Relaxed structures from a DFT study of these cases:
- an inhibitor layer of dichlorodimethylsilane (bound by SiMe2Cl2 + H* → SiC2H6Cl* + HCl) on amorphous Al2O3 with 7.2 OH per nm²
- a full inhibitor layer of dichlorodimethylsilane (bound by SiMe2Cl2 + H* → SiC2H6Cl* + HCl) on amorphous Al2O3 with 7.2 OH per nm²

They can include metastable forms and reference structures, such as a clean host or a free molecule. Learned potentials proposed many of the starting structures, and made any amorphous part.

A slab (Al36H14O61), relaxed in r2SCAN+rVV10 with the first 52 atoms held:
111
Lattice="10.3634 0 0 -0.0736 10.699 0 0 0 27.5" pbc="T T F"
H 0.559 4.656 6
H 9.607 0.713 6.199
H 5.632 10.403 6.731
O 0.467 5.129 6.829
O 9.748 10.666 6.761
H 9.216 6.821 7.071
O 5.081 10.394 7.52
H 5.85 3.325 7.611
H 1.074 0.032 7.696
O 8.667 6.339 7.703
O 9.895 2.857 7.856
O 7.309 9.059 7.923
O 7.394 1.112 8.008
O 5.21 2.731 8.013
O 2.407 3.369 8.13
Al 9.449 4.684 8.081
Al 1.776 5.05 8.104
O 2.843 6.349 8.106
Al 8.641 10.293 8.097
O 1.708 0.529 8.281
Al 1.059 2.227 8.485
Al 5.694 1.061 8.626
O 7.882 4.029 8.639
O 9.609 8.793 8.656
Al 8.473 2.212 8.85
Al 5.698 9.097 8.78
Al 8.071 7.672 8.858
O 3.776 9.044 9.201
Al 3.864 3.176 9.336
O 0.419 4.942 9.326
O 9.387 0.712 9.424
Al 3.141 7.388 9.432
O 4.031 1.361 9.509
O 6.329 7.542 9.528
Al 2.936 10.63 9.5
O 5.972 10.427 9.972
Al 6.879 4.149 10.114
O 0.801 2.328 10.245
O 5.134 4.168 10.174
Al 10.305 8.272 10.16
O 1.593 7.613 10.329
O 9.011 7.104 10.36
O 7.605 2.534 10.503
O 2.728 4.054 10.619
Al 0.226 0.58 10.739
O 4.096 6.629 10.674
Al 0.954 4.024 10.781
O 1.936 10.629 10.955
O 7.274 5.504 11.122
Al 5.875 6.843 11.183
O 9.971 9.604 11.252
Al 4.009 4.947 11.604
Al 5.889 10.122 11.642
Al 8.892 5.933 11.701
O 10.054 4.546 11.951
Al 8.016 1.819 12.087
Al 1.988 7.265 12.084
O 9.743 1.326 12.215
O 6.374 8.45 12.193
O 4.389 10.534 12.499
O 6.888 0.556 12.575
O 2.479 5.649 12.571
O 5.235 5.972 12.621
O 0.266 7.423 12.662
Al 2.554 10.393 12.686
O 4.519 3.566 12.766
Al 10.095 9.124 12.898
O 2.735 8.532 13.063
O 7.635 3.125 13.178
O 2.313 1.423 13.324
O 8.61 5.927 13.511
O 0.881 10.224 13.53
Al 0.405 1.206 13.71
Al 3.496 2.588 13.828
Al 6.016 3.335 13.781
Al 9.674 4.36 13.81
Al 7.064 8.506 13.874
Al 5.347 0.235 14.04
O 8.816 8.624 13.967
O 0.305 2.915 14.337
Al 2.266 5.353 14.317
Al 5.13 6.141 14.326
O 5.074 1.912 14.499
O 0.547 5.513 14.526
Al 9.959 7.038 14.46
H 1.249 3.254 14.662
O 2.623 3.734 14.792
O 6.489 7.146 14.808
O 6.625 9.996 14.781
O 6.047 4.715 14.918
O 3.493 6.567 14.881
Al 2.846 8.333 14.932
O 3.895 9.98 14.907
O 9.433 0.914 14.953
Al 7.645 5.626 15.097
O 0.984 8.043 15.174
O 8.654 4.133 15.342
Al 8.048 10.658 15.651
Al 9.192 2.522 15.869
O 8.855 6.741 15.939
H 3.912 10.036 15.88
H 0.842 8.339 16.081
O 7.61 1.57 16.339
H 8.568 7.584 16.346
O 3.003 8.618 16.693
O 8.479 9.416 16.787
H 6.911 1.824 16.94
O 10.139 2.635 17.29
H 3.055 7.872 17.288
H 0.423 1.989 17.563
H 8.791 9.644 17.663
